Relaxed structures from a DFT study of Ag at the coincidence interface of Cu(111) with O-terminated α-quartz SiO2(0001)

They can include metastable forms and reference structures, such as a clean host or a free molecule. Learned potentials proposed many of the starting structures, and made any amorphous part.

A periodic cell (AgCu86O36Si15), relaxed in r2SCAN with the first 21 atoms held:
138
Lattice="7.585 4.3792 0 -7.585 4.3792 0 0.9284 1.6236 25.1475" pbc="T T T"
Si -5.202 5.273 21.644
Si -0.145 5.273 21.644
Si 4.911 5.273 21.644
O -0.626 3.957 22.442
O 4.431 3.957 22.442
O 1.903 8.336 22.442
O -5.014 6.44 22.781
O 0.042 6.44 22.781
O 5.099 6.44 22.781
Cu -2.304 3.803 23.806
Cu 2.752 3.803 23.806
Cu 0.224 8.182 23.806
Cu 0.218 3.717 24.172
Cu -6.228 5.935 24.248
Cu -3.625 5.899 24.156
Cu -1.172 5.935 24.248
Cu 1.432 5.899 24.156
Cu 3.885 5.936 24.248
Cu 6.489 5.899 24.156
Cu -2.31 8.096 24.172
Cu 2.747 8.097 24.172
Cu -2.052 1.404 1.006
Cu 0.506 1.422 1.017
Cu -3.323 3.564 0.986
Cu 1.735 3.563 0.986
Cu -4.579 5.783 1.003
Cu -2.021 5.801 1.021
Cu 0.477 5.781 1.007
Cu 3.034 5.799 1.021
Cu -0.793 7.943 0.986
Cu -5.831 3.576 1.069
Cu -0.776 3.577 1.073
Cu 4.283 3.577 1.073
Cu -2.062 2.864 3.084
Cu 0.488 2.862 3.099
Cu 3.003 2.861 3.082
Cu 1.746 5.042 3.071
Cu 6.801 5.05 3.066
Cu -5.837 5.056 3.077
Cu -3.309 5.05 3.068
Cu -0.78 5.055 3.091
Cu 4.276 5.056 3.09
Cu -2.034 7.244 3.104
Cu 0.472 7.238 3.081
Cu 3.017 7.24 3.1
Cu -0.804 2.14 5.129
Cu 1.746 2.135 5.146
Cu -4.576 4.328 5.14
Cu -2.057 4.329 5.149
Cu 3.006 4.319 5.149
Cu -3.307 6.519 5.134
Cu 1.737 6.497 5.129
Cu 0.474 8.703 5.128
Cu 0.477 4.32 5.16
Cu 5.539 4.332 5.16
Cu -0.778 6.514 5.165
Cu 4.266 6.516 5.165
Cu 0.437 1.426 7.149
Cu -3.325 3.607 7.241
Cu -0.808 3.6 7.207
Cu 1.743 3.589 7.241
Cu 4.27 3.602 7.211
Cu -4.55 5.807 7.187
Cu -2.049 5.79 7.208
Cu 0.475 5.773 7.237
Cu 2.995 5.773 7.205
Cu 5.517 5.798 7.236
Cu 1.734 7.938 7.151
Cu -0.779 7.984 7.236
Cu -2.05 2.885 9.334
Cu 0.424 2.903 9.264
Cu 3.04 2.914 9.347
Ag -5.885 5.041 9.264
Cu -0.821 5.043 9.278
Cu 4.233 5.048 9.277
Cu -3.263 5.077 9.344
Cu 1.751 5.063 9.33
Cu 6.737 5.08 9.322
Cu -2.071 7.243 9.258
Cu 0.458 7.194 9.329
Cu 3.003 7.196 9.264
Cu 5.479 4.332 11.246
Cu 0.433 4.351 11.249
Cu -0.826 6.48 11.249
Cu 1.723 2.146 11.297
Cu -4.584 4.326 11.296
Cu 4.255 6.481 11.25
Cu -0.798 2.139 11.462
Cu -2.073 4.305 11.47
Cu 2.972 4.324 11.467
Cu -3.334 6.524 11.474
Cu 1.726 6.53 11.463
Cu 0.419 8.672 11.495
Cu -1.482 7.614 13.336
Cu 1.034 3.252 13.353
Cu 3.618 7.599 13.355
O -0.508 2.294 13.494
O -2.411 4.146 13.471
O 2.609 4.148 13.461
O -3.042 6.685 13.5
O 2.041 6.694 13.493
O 0.091 8.509 13.48
Si -2.66 5.42 14.433
Si 2.395 5.423 14.429
Si 7.453 5.412 14.435
O 1.239 1.412 15.223
O -1.297 5.805 15.232
O 3.768 5.786 15.222
O -3.825 5.051 15.497
O 1.227 5.072 15.496
O 6.291 5.062 15.509
Si -5.211 5.322 16.278
Si -0.159 5.33 16.282
Si 4.901 5.325 16.283
O -0.608 3.939 16.96
O 4.451 3.939 16.969
O 1.92 8.316 16.965
O -5.021 6.499 17.359
O 0.031 6.499 17.37
O 5.083 6.505 17.362
Si -1.558 3.232 18.069
Si 3.499 3.23 18.072
Si 0.972 7.61 18.073
O 2.544 4.349 18.729
O -2.508 4.353 18.73
O 0.019 8.73 18.732
O -0.615 2.513 19.159
O -3.146 6.892 19.166
O 1.915 6.892 19.164
Si -2.666 5.51 19.856
Si 2.391 5.508 19.854
Si 7.448 5.511 19.855
O -6.288 5.762 20.545
O -1.232 5.761 20.545
O 3.825 5.758 20.543
O -3.771 5.026 20.922
O 1.286 5.028 20.922
O 6.343 5.03 20.922

A periodic cell (AgCu86O36Si15), relaxed in r2SCAN with the first 21 atoms held:
138
Lattice="7.585 4.3792 0 -7.585 4.3792 0 0.9284 1.6236 25.1475" pbc="T T T"
Si -5.202 5.273 21.644
Si -0.145 5.273 21.644
Si 4.911 5.273 21.644
O -0.626 3.957 22.442
O 4.431 3.957 22.442
O 1.903 8.336 22.442
O -5.014 6.44 22.781
O 0.042 6.44 22.781
O 5.099 6.44 22.781
Cu -2.304 3.803 23.806
Cu 2.752 3.803 23.806
Cu 0.224 8.182 23.806
Cu 0.218 3.717 24.172
Cu -6.228 5.935 24.248
Cu -3.625 5.899 24.156
Cu -1.172 5.935 24.248
Cu 1.432 5.899 24.156
Cu 3.885 5.936 24.248
Cu 6.489 5.899 24.156
Cu -2.31 8.096 24.172
Cu 2.747 8.097 24.172
Cu -2.052 1.409 1.006
Cu 0.506 1.427 1.02
Cu -3.322 3.57 0.989
Cu 1.735 3.57 0.989
Cu -4.58 5.788 1.006
Cu -2.022 5.806 1.02
Cu 0.477 5.789 1.006
Cu 3.035 5.806 1.02
Cu -0.794 7.949 0.988
Cu -5.831 3.582 1.073
Cu -0.775 3.582 1.073
Cu 4.282 3.582 1.073
Cu -2.057 2.871 3.086
Cu 0.489 2.872 3.105
Cu 2.999 2.871 3.086
Cu -5.838 5.065 3.086
Cu -3.312 5.059 3.072
Cu -0.781 5.066 3.086
Cu 1.745 5.059 3.071
Cu 4.276 5.065 3.085
Cu 6.802 5.059 3.072
Cu -2.039 7.251 3.104
Cu 0.47 7.25 3.086
Cu 3.018 7.251 3.105
Cu -0.792 2.147 5.142
Cu -2.054 4.339 5.143
Cu 3.002 4.339 5.141
Cu -3.32 6.526 5.142
Cu 1.735 6.527 5.142
Cu 0.473 8.718 5.143
Cu 1.744 2.148 5.161
Cu -4.578 4.342 5.155
Cu 0.478 4.343 5.155
Cu 5.535 4.342 5.155
Cu -0.784 6.528 5.162
Cu 4.273 6.527 5.16
Cu 0.468 1.424 7.197
Cu -3.315 3.618 7.228
Cu -0.798 3.613 7.199
Cu 1.741 3.62 7.227
Cu 4.257 3.614 7.197
Cu -4.582 5.807 7.233
Cu -2.061 5.802 7.197
Cu 0.472 5.809 7.237
Cu 2.994 5.804 7.193
Cu 5.531 5.806 7.235
Cu -0.789 7.999 7.232
Cu 1.729 7.994 7.198
Cu 0.451 2.883 9.237
Cu -0.83 5.061 9.25
Cu 4.224 5.068 9.243
Cu -2.085 7.258 9.238
Cu 2.976 7.261 9.234
Cu -2.043 2.894 9.321
Cu 3.013 2.898 9.32
Cu -5.881 5.069 9.251
Cu -3.311 5.092 9.317
Cu 1.744 5.096 9.312
Cu 6.81 5.098 9.319
Cu 0.483 7.285 9.324
Cu 1.693 2.125 11.21
Cu -4.649 4.346 11.205
Cu 0.411 4.354 11.208
Cu 5.463 4.364 11.187
Cu -0.834 6.491 11.199
Cu 4.22 6.497 11.209
Cu -2.109 4.319 11.443
Cu 2.953 4.326 11.435
Cu 1.696 6.536 11.445
Cu -0.822 2.165 11.467
Cu -3.361 6.525 11.463
Cu 0.424 8.717 11.458
Cu 1.094 3.283 13.289
Cu 3.517 7.593 13.284
O -2.48 4.072 13.434
O 2.661 4.182 13.439
Ag -1.495 7.65 13.407
O -0.484 2.411 13.493
O -3.248 6.552 13.482
O 1.957 6.68 13.47
O 0.287 8.688 13.459
Si -2.765 5.329 14.409
Si 2.357 5.432 14.415
Si 7.489 5.531 14.433
O -1.399 5.739 15.212
O 1.193 1.546 15.339
O 3.697 5.816 15.252
O 1.156 5.057 15.438
O 6.246 5.109 15.409
O -3.906 4.938 15.49
Si -0.221 5.306 16.244
Si -5.246 5.313 16.306
Si 4.879 5.338 16.251
O -0.625 3.917 16.95
O 4.462 3.934 16.93
O 1.834 8.309 16.952
O -0.031 6.485 17.326
O -4.949 6.444 17.407
O 5.083 6.486 17.359
Si -1.563 3.215 18.067
Si 3.546 3.222 18.067
Si 0.916 7.574 18.059
O -2.507 4.337 18.736
O 2.576 4.325 18.731
O -0.019 8.687 18.754
O -0.613 2.49 19.148
O 1.882 6.845 19.124
O -3.078 6.909 19.159
Si -2.655 5.509 19.85
Si 2.391 5.489 19.846
Si 7.443 5.491 19.855
O -6.291 5.745 20.539
O -1.222 5.753 20.541
O 3.82 5.762 20.544
O -3.771 5.045 20.913
O 1.288 5.017 20.922
O 6.344 5.03 20.935

A slab (AgCu86O36Si15), relaxed in r2SCAN with the first 21 atoms held:
138
Lattice="7.585 4.3792 0 -7.585 4.3792 0 0 0 38.24" pbc="T T F"
Si -5.202 5.273 15.037
Si -0.145 5.273 15.037
Si 4.911 5.273 15.037
O -5.682 3.957 15.834
O -0.626 3.957 15.834
O 4.431 3.957 15.834
O -2.486 2.061 16.173
O 2.571 2.061 16.173
O 0.042 6.44 16.173
Cu -2.304 3.803 17.198
Cu 2.752 3.803 17.198
Cu 0.224 8.182 17.198
Cu -1.096 1.52 17.548
Cu -3.625 5.899 17.548
Cu 1.432 5.899 17.548
Cu 1.357 1.556 17.64
Cu -4.838 3.718 17.564
Cu 0.218 3.717 17.564
Cu 5.275 3.717 17.564
Cu -1.172 5.935 17.64
Cu 3.885 5.936 17.64
O -0.527 1.847 6.504
O -3.053 6.223 6.503
O 2.001 6.223 6.503
O -0.757 3.025 7.58
O 4.301 3.024 7.579
O 1.772 7.403 7.579
Si -0.22 1.569 8.068
Si -2.748 5.946 8.068
Si 2.308 5.946 8.068
O 1.272 1.402 8.599
O -1.257 5.78 8.603
O 3.8 5.78 8.6
O -3.754 5.07 8.974
O 1.303 5.07 8.974
O 6.36 5.071 8.974
Si -5.202 5.306 9.664
Si -0.145 5.304 9.666
Si 4.912 5.305 9.665
O -5.662 3.917 10.356
O -0.602 3.915 10.357
O 4.454 3.917 10.357
O -2.516 2.098 10.774
O 2.541 2.097 10.775
O 0.014 6.475 10.777
Si -1.569 3.215 11.455
Si 3.488 3.216 11.455
Si 0.96 7.595 11.455
O -2.506 4.342 12.13
O 2.549 4.342 12.13
O 0.021 8.72 12.131
O -0.626 2.505 12.56
O -3.153 6.885 12.56
O 1.905 6.886 12.559
Si -0.14 1.125 13.244
Si -2.668 5.505 13.243
Si 2.389 5.505 13.243
O 3.818 5.76 13.949
O 1.289 1.381 13.95
O -1.239 5.761 13.95
O -3.767 5.026 14.327
O 1.29 5.027 14.327
O 6.346 5.025 14.328
Cu 0.137 0.809 19.529
Cu -2.39 5.188 19.531
Cu 2.666 5.188 19.53
Cu -3.618 3.045 19.562
Cu -1.118 3.027 19.55
Cu 1.437 3.045 19.562
Cu 3.94 3.025 19.551
Cu -4.899 5.201 19.615
Cu 0.159 5.199 19.616
Cu 5.213 5.198 19.614
Cu -1.091 7.425 19.563
Cu 1.41 7.406 19.55
Cu -2.375 2.298 21.628
Cu 0.152 2.291 21.619
Cu 2.682 2.3 21.629
Cu -6.179 4.483 21.627
Cu -3.632 4.485 21.646
Cu -1.121 4.483 21.631
Cu 3.935 4.482 21.632
Cu 6.48 4.486 21.649
Cu -2.373 6.671 21.619
Cu 0.153 6.677 21.628
Cu 2.682 6.67 21.615
Cu 1.426 4.483 21.65
Cu -1.11 1.57 23.701
Cu 1.42 1.566 23.691
Cu -4.903 3.755 23.685
Cu -2.37 3.755 23.702
Cu 0.155 3.755 23.691
Cu 2.687 3.753 23.712
Cu 5.211 3.754 23.692
Cu -3.635 5.949 23.695
Cu -1.107 5.945 23.7
Cu 1.421 5.948 23.694
Cu 3.948 5.945 23.692
Cu 0.158 8.133 23.701
Cu 0.156 0.839 25.761
Cu -3.636 3.027 25.753
Cu -1.107 3.03 25.765
Cu 1.42 3.024 25.764
Cu 3.954 3.025 25.77
Cu -4.899 5.219 25.752
Cu -2.37 5.218 25.766
Cu 0.162 5.216 25.765
Cu 2.686 5.217 25.766
Cu 5.211 5.216 25.762
Cu -1.106 7.408 25.764
Cu 1.422 7.406 25.756
Cu -2.363 2.298 27.827
Cu 0.157 2.302 27.824
Cu 2.694 2.304 27.832
Cu -6.159 4.491 27.809
Cu -3.633 4.489 27.816
Cu -1.1 4.492 27.824
Cu 1.43 4.485 27.828
Cu 3.954 4.487 27.826
Cu 6.48 4.494 27.823
Cu -2.36 6.678 27.828
Cu 0.161 6.675 27.832
Cu 2.691 6.683 27.818
Cu -4.915 3.773 29.837
Cu -1.078 1.557 29.903
Cu 1.422 1.618 29.86
Cu -2.327 3.74 29.874
Cu 0.162 3.76 29.872
Cu 2.694 3.787 29.907
Cu 5.219 3.758 29.872
Cu -1.124 5.932 29.905
Cu 1.4 5.925 29.883
Cu 3.991 5.923 29.874
Cu -3.622 5.987 29.882
Cu 0.121 8.118 29.862
Cu -3.63 4.451 31.744
Cu 2.733 6.71 31.743
Ag -6.253 4.554 31.997

A slab (AgCu86O36Si15), relaxed in r2SCAN with the first 21 atoms held:
138
Lattice="7.585 4.3792 0 -7.585 4.3792 0 0 0 38.24" pbc="T T F"
Si -5.202 5.273 15.037
Si -0.145 5.273 15.037
Si 4.911 5.273 15.037
O -5.682 3.957 15.834
O -0.626 3.957 15.834
O 4.431 3.957 15.834
O -2.486 2.061 16.173
O 2.571 2.061 16.173
O 0.042 6.44 16.173
Cu -2.304 3.803 17.198
Cu 2.752 3.803 17.198
Cu 0.224 8.182 17.198
Cu -1.096 1.52 17.548
Cu -3.625 5.899 17.548
Cu 1.432 5.899 17.548
Cu 1.357 1.556 17.64
Cu -4.838 3.718 17.564
Cu 0.218 3.717 17.564
Cu 5.275 3.717 17.564
Cu -1.172 5.935 17.64
Cu 3.885 5.936 17.64
O -0.529 1.846 6.504
O -3.055 6.229 6.505
O 1.999 6.225 6.504
O -0.758 3.024 7.58
O 4.3 3.026 7.583
O 1.77 7.403 7.581
Si -0.221 1.568 8.068
Si -2.748 5.948 8.069
Si 2.308 5.947 8.068
O 1.272 1.401 8.599
O -1.256 5.779 8.6
O 3.8 5.781 8.6
O -3.754 5.071 8.974
O 1.303 5.069 8.974
O 6.36 5.07 8.975
Si -5.202 5.306 9.664
Si -0.145 5.304 9.665
Si 4.911 5.305 9.665
O -5.661 3.917 10.357
O -0.603 3.916 10.357
O 4.453 3.917 10.357
O -2.516 2.098 10.775
O 2.54 2.098 10.774
O 0.013 6.476 10.774
Si -1.569 3.215 11.455
Si 3.488 3.215 11.455
Si 0.959 7.594 11.455
O -2.507 4.34 12.131
O 2.549 4.34 12.132
O 0.02 8.719 12.132
O -0.624 2.504 12.559
O -3.152 6.884 12.558
O 1.904 6.884 12.558
Si -0.14 1.124 13.244
Si -2.668 5.504 13.243
Si 2.389 5.504 13.243
O 1.289 1.38 13.95
O -1.239 5.76 13.95
O 3.818 5.76 13.95
O -3.767 5.026 14.327
O 1.29 5.027 14.328
O 6.346 5.026 14.327
Cu 0.137 0.809 19.529
Cu -1.118 3.028 19.549
Cu -2.391 5.188 19.531
Cu 2.666 5.188 19.529
Cu -3.618 3.045 19.562
Cu 1.436 3.045 19.562
Cu 3.94 3.025 19.551
Cu -4.9 5.2 19.614
Cu 0.159 5.199 19.617
Cu 5.213 5.198 19.614
Cu -1.091 7.425 19.564
Cu 1.41 7.406 19.55
Cu -2.375 2.298 21.626
Cu 0.151 2.293 21.618
Cu 2.682 2.299 21.627
Cu -6.181 4.483 21.626
Cu -3.634 4.484 21.645
Cu -1.121 4.485 21.632
Cu 3.935 4.48 21.63
Cu -2.373 6.67 21.62
Cu 0.152 6.677 21.63
Cu 2.681 6.669 21.614
Cu 1.426 4.483 21.651
Cu 6.48 4.487 21.651
Cu -1.11 1.573 23.701
Cu 1.418 1.567 23.687
Cu -4.907 3.753 23.682
Cu -2.371 3.757 23.7
Cu 0.153 3.759 23.693
Cu 2.689 3.75 23.709
Cu 5.213 3.753 23.694
Cu -3.634 5.947 23.692
Cu -1.106 5.946 23.706
Cu 1.419 5.947 23.698
Cu 3.948 5.943 23.687
Cu 0.156 8.133 23.705
Cu -3.637 3.025 25.742
Cu -4.901 5.217 25.742
Cu 0.154 0.842 25.759
Cu -1.109 3.037 25.765
Cu 1.418 3.027 25.757
Cu 3.957 3.02 25.766
Cu -2.366 5.22 25.77
Cu 0.16 5.22 25.781
Cu 2.687 5.213 25.76
Cu 5.213 5.215 25.758
Cu -1.104 7.407 25.779
Cu 1.417 7.404 25.761
Cu -2.366 2.293 27.812
Cu 0.153 2.305 27.814
Cu 2.684 2.305 27.811
Cu -6.159 4.49 27.802
Cu -3.626 4.492 27.797
Cu -1.101 4.5 27.849
Cu 1.426 4.492 27.831
Cu 3.954 4.479 27.815
Cu 6.485 4.487 27.83
Cu -2.355 6.675 27.849
Cu 2.691 6.679 27.802
Cu 0.157 6.677 27.873
Cu -4.88 3.77 29.802
Cu -1.082 1.556 29.893
Cu 1.408 1.611 29.861
Cu -2.346 3.678 29.862
Cu 0.186 3.725 29.87
Cu 2.688 3.785 29.895
Cu 5.201 3.798 29.871
Cu 1.455 5.932 29.897
Cu 3.98 5.914 29.862
Cu -3.691 6.009 29.859
Cu 0.161 8.173 29.9
Ag -1.142 5.926 30.326
Cu -3.567 4.531 31.73
Cu -6.02 4.52 31.755
Cu 2.782 6.789 31.754

A slab (AgCu86O36Si15), relaxed in r2SCAN with the first 21 atoms held:
138
Lattice="7.585 4.3792 0 -7.585 4.3792 0 0 0 38.24" pbc="T T F"
Si -5.202 5.273 15.037
Si -0.145 5.273 15.037
Si 4.911 5.273 15.037
O -5.682 3.957 15.834
O -0.626 3.957 15.834
O 4.431 3.957 15.834
O -2.486 2.061 16.173
O 2.571 2.061 16.173
O 0.042 6.44 16.173
Cu -2.304 3.803 17.198
Cu 2.752 3.803 17.198
Cu 0.224 8.182 17.198
Cu -1.096 1.52 17.548
Cu -3.625 5.899 17.548
Cu 1.432 5.899 17.548
Cu 1.357 1.556 17.64
Cu -4.838 3.718 17.564
Cu 0.218 3.717 17.564
Cu 5.275 3.717 17.564
Cu -1.172 5.935 17.64
Cu 3.885 5.936 17.64
O -0.528 1.845 6.503
O -3.055 6.228 6.504
O 2 6.224 6.503
O -0.757 3.024 7.58
O 4.301 3.026 7.582
O 1.77 7.403 7.58
Si -0.221 1.568 8.067
Si -2.748 5.947 8.068
Si 2.308 5.947 8.068
O 1.272 1.401 8.599
O -1.256 5.778 8.599
O 3.8 5.781 8.599
O -3.754 5.07 8.973
O 1.304 5.069 8.974
O 6.36 5.07 8.974
Si -5.202 5.305 9.664
Si -0.145 5.304 9.665
Si 4.911 5.305 9.664
O -5.661 3.917 10.356
O -0.603 3.916 10.357
O 4.453 3.917 10.356
O -2.516 2.097 10.774
O 2.541 2.098 10.774
O 0.012 6.476 10.774
Si -1.569 3.215 11.455
Si 3.488 3.215 11.454
Si 0.959 7.594 11.454
O -2.507 4.34 12.132
O 2.549 4.34 12.132
O 0.021 8.719 12.131
O -0.624 2.504 12.559
O -3.152 6.884 12.558
O 1.904 6.883 12.558
Si -0.14 1.124 13.243
Si -2.668 5.504 13.243
Si 2.389 5.504 13.243
O 1.289 1.38 13.95
O -1.239 5.76 13.95
O 3.818 5.76 13.95
O -3.767 5.027 14.327
O 1.29 5.026 14.328
O 6.346 5.026 14.327
Cu 0.136 0.809 19.529
Cu -2.391 5.187 19.531
Cu 2.664 5.186 19.529
Cu 1.407 7.406 19.548
Cu -3.621 3.043 19.562
Cu -1.118 3.027 19.552
Cu 1.434 3.044 19.564
Cu 3.939 3.024 19.55
Cu -4.899 5.199 19.614
Cu 0.157 5.197 19.617
Cu 5.211 5.198 19.613
Cu -1.092 7.424 19.562
Cu -2.378 2.297 21.627
Cu 0.151 2.29 21.623
Cu 2.681 2.297 21.627
Cu -6.18 4.484 21.625
Cu -3.632 4.481 21.647
Cu -1.123 4.479 21.637
Cu 3.93 4.48 21.63
Cu 6.476 4.488 21.646
Cu -2.374 6.668 21.618
Cu 0.149 6.675 21.625
Cu 2.674 6.668 21.613
Cu 1.422 4.479 21.654
Cu -1.116 1.573 23.702
Cu 1.422 1.568 23.694
Cu -2.371 3.748 23.714
Cu 0.15 3.749 23.705
Cu 2.68 3.746 23.714
Cu -4.905 3.753 23.681
Cu 5.206 3.753 23.684
Cu -3.632 5.942 23.692
Cu -1.107 5.939 23.702
Cu 1.409 5.943 23.696
Cu 3.935 5.945 23.684
Cu 0.154 8.135 23.688
Cu 0.154 0.848 25.744
Cu -4.893 5.217 25.746
Cu 5.19 5.222 25.741
Cu -1.106 7.408 25.744
Cu 1.415 7.406 25.74
Cu -3.643 3.024 25.756
Cu -1.107 3.026 25.802
Cu 1.416 3.023 25.79
Cu 3.952 3.013 25.761
Cu -2.363 5.206 25.775
Cu 0.153 5.2 25.787
Cu 2.668 5.211 25.759
Cu -2.377 2.314 27.84
Cu 2.677 2.289 27.84
Cu -6.161 4.504 27.773
Cu -3.627 4.484 27.823
Cu 3.936 4.46 27.793
Cu 6.447 4.517 27.758
Cu -2.342 6.672 27.81
Cu 0.175 6.661 27.805
Cu 2.675 6.672 27.802
Cu 0.17 2.294 27.877
Cu -1.115 4.478 27.9
Cu 1.426 4.497 27.878
Cu 0.066 8.167 29.711
Cu -4.966 3.749 29.783
Cu 5.215 3.761 29.848
Cu 3.964 5.846 29.796
Cu -3.602 6.036 29.83
Cu -1.092 1.55 29.888
Cu 2.68 3.745 29.924
Cu 0.207 3.755 29.915
Cu -1.053 5.992 29.909
Cu 1.43 1.544 30.015
Cu 1.437 5.966 30.031
Ag -2.385 3.768 30.372
Cu 1.123 7.947 31.728
Cu -4.34 2.52 31.762
Cu -4.515 4.997 31.752

A slab (AgCu86O36Si15), relaxed in r2SCAN with the first 21 atoms held:
138
Lattice="7.585 4.3792 0 -7.585 4.3792 0 0 0 38.24" pbc="T T F"
Si -5.202 5.273 15.037
Si -0.145 5.273 15.037
Si 4.911 5.273 15.037
O -5.682 3.957 15.834
O -0.626 3.957 15.834
O 4.431 3.957 15.834
O -2.486 2.061 16.173
O 2.571 2.061 16.173
O 0.042 6.44 16.173
Cu -2.304 3.803 17.198
Cu 2.752 3.803 17.198
Cu 0.224 8.182 17.198
Cu -1.096 1.52 17.548
Cu -3.625 5.899 17.548
Cu 1.432 5.899 17.548
Cu 1.357 1.556 17.64
Cu -4.838 3.718 17.564
Cu 0.218 3.717 17.564
Cu 5.275 3.717 17.564
Cu -1.172 5.935 17.64
Cu 3.885 5.936 17.64
O -0.528 1.845 6.502
O -3.056 6.225 6.502
O 1.999 6.224 6.502
O -0.758 3.023 7.579
O 4.299 3.024 7.579
O 1.77 7.403 7.579
Si -0.221 1.567 8.066
Si -2.749 5.946 8.066
Si 2.307 5.947 8.066
O 1.271 1.4 8.598
O -1.257 5.778 8.598
O 3.799 5.78 8.598
O -3.754 5.07 8.973
O 1.303 5.07 8.973
O 6.359 5.069 8.973
Si -5.203 5.305 9.663
Si -0.146 5.304 9.663
Si 4.91 5.305 9.663
O -5.661 3.916 10.355
O -0.604 3.916 10.356
O 4.451 3.916 10.355
O -2.516 2.097 10.773
O 2.54 2.097 10.774
O 0.011 6.476 10.773
Si -1.569 3.214 11.454
Si 3.488 3.214 11.454
Si 0.959 7.593 11.453
O -2.507 4.338 12.132
O 2.549 4.338 12.133
O 0.021 8.717 12.132
O -0.624 2.503 12.557
O -3.151 6.882 12.556
O 1.904 6.882 12.556
Si -0.14 1.124 13.243
Si -2.667 5.503 13.243
Si 2.389 5.503 13.243
O 1.289 1.38 13.95
O -1.239 5.76 13.949
O 3.818 5.76 13.949
O -3.767 5.027 14.327
O 1.29 5.026 14.328
O 6.346 5.026 14.327
Cu 0.138 0.811 19.53
Cu -2.39 5.189 19.531
Cu 2.666 5.188 19.53
Cu 1.41 7.407 19.549
Cu -3.618 3.045 19.561
Cu -1.117 3.029 19.551
Cu 1.436 3.046 19.563
Cu 3.94 3.026 19.55
Cu -4.898 5.201 19.614
Cu 0.159 5.2 19.617
Cu 5.213 5.2 19.614
Cu -1.09 7.427 19.562
Cu -2.375 2.299 21.628
Cu 0.153 2.295 21.622
Cu 2.683 2.301 21.628
Cu -6.178 4.488 21.626
Cu -3.63 4.485 21.645
Cu -1.12 4.484 21.634
Cu 3.933 4.483 21.63
Cu 6.48 4.49 21.648
Cu -2.371 6.672 21.617
Cu 0.153 6.68 21.627
Cu 2.68 6.672 21.614
Cu 1.425 4.485 21.653
Cu -1.11 1.577 23.704
Cu 1.422 1.573 23.695
Cu -4.902 3.758 23.681
Cu -2.366 3.754 23.704
Cu 0.154 3.758 23.703
Cu 2.684 3.753 23.712
Cu 5.211 3.758 23.685
Cu -3.631 5.948 23.689
Cu -1.103 5.947 23.7
Cu 3.943 5.946 23.687
Cu 1.417 5.951 23.698
Cu 0.159 8.142 23.697
Cu -3.635 3.027 25.745
Cu -4.894 5.223 25.745
Cu 1.42 7.413 25.75
Cu 0.159 0.853 25.762
Cu -1.102 3.035 25.789
Cu 1.417 3.032 25.783
Cu 3.953 3.023 25.756
Cu -2.36 5.216 25.762
Cu 0.16 5.216 25.786
Cu 2.678 5.216 25.763
Cu 5.206 5.223 25.752
Cu -1.1 7.416 25.75
Cu -2.359 2.311 27.832
Cu 2.683 2.306 27.83
Cu -6.157 4.499 27.797
Cu -3.625 4.491 27.796
Cu 3.951 4.481 27.798
Cu 6.476 4.505 27.797
Cu -2.35 6.685 27.796
Cu 0.166 6.676 27.831
Cu 2.689 6.682 27.797
Cu 0.169 2.306 27.872
Cu -1.103 4.49 27.871
Cu 1.425 4.497 27.871
Cu -4.894 3.767 29.797
Cu 5.219 3.764 29.85
Cu 3.991 5.904 29.826
Cu -3.606 6.01 29.822
Cu 0.103 8.138 29.828
Cu -1.111 1.521 29.906
Cu 1.466 1.54 29.931
Cu -2.418 3.747 29.934
Cu 2.743 3.783 29.906
Cu -1.144 5.989 29.905
Cu 1.44 6.008 29.932
Ag 0.162 3.765 30.218
Cu -6.199 4.279 31.751
Cu -3.797 4.656 31.752
Cu 2.917 6.766 31.75
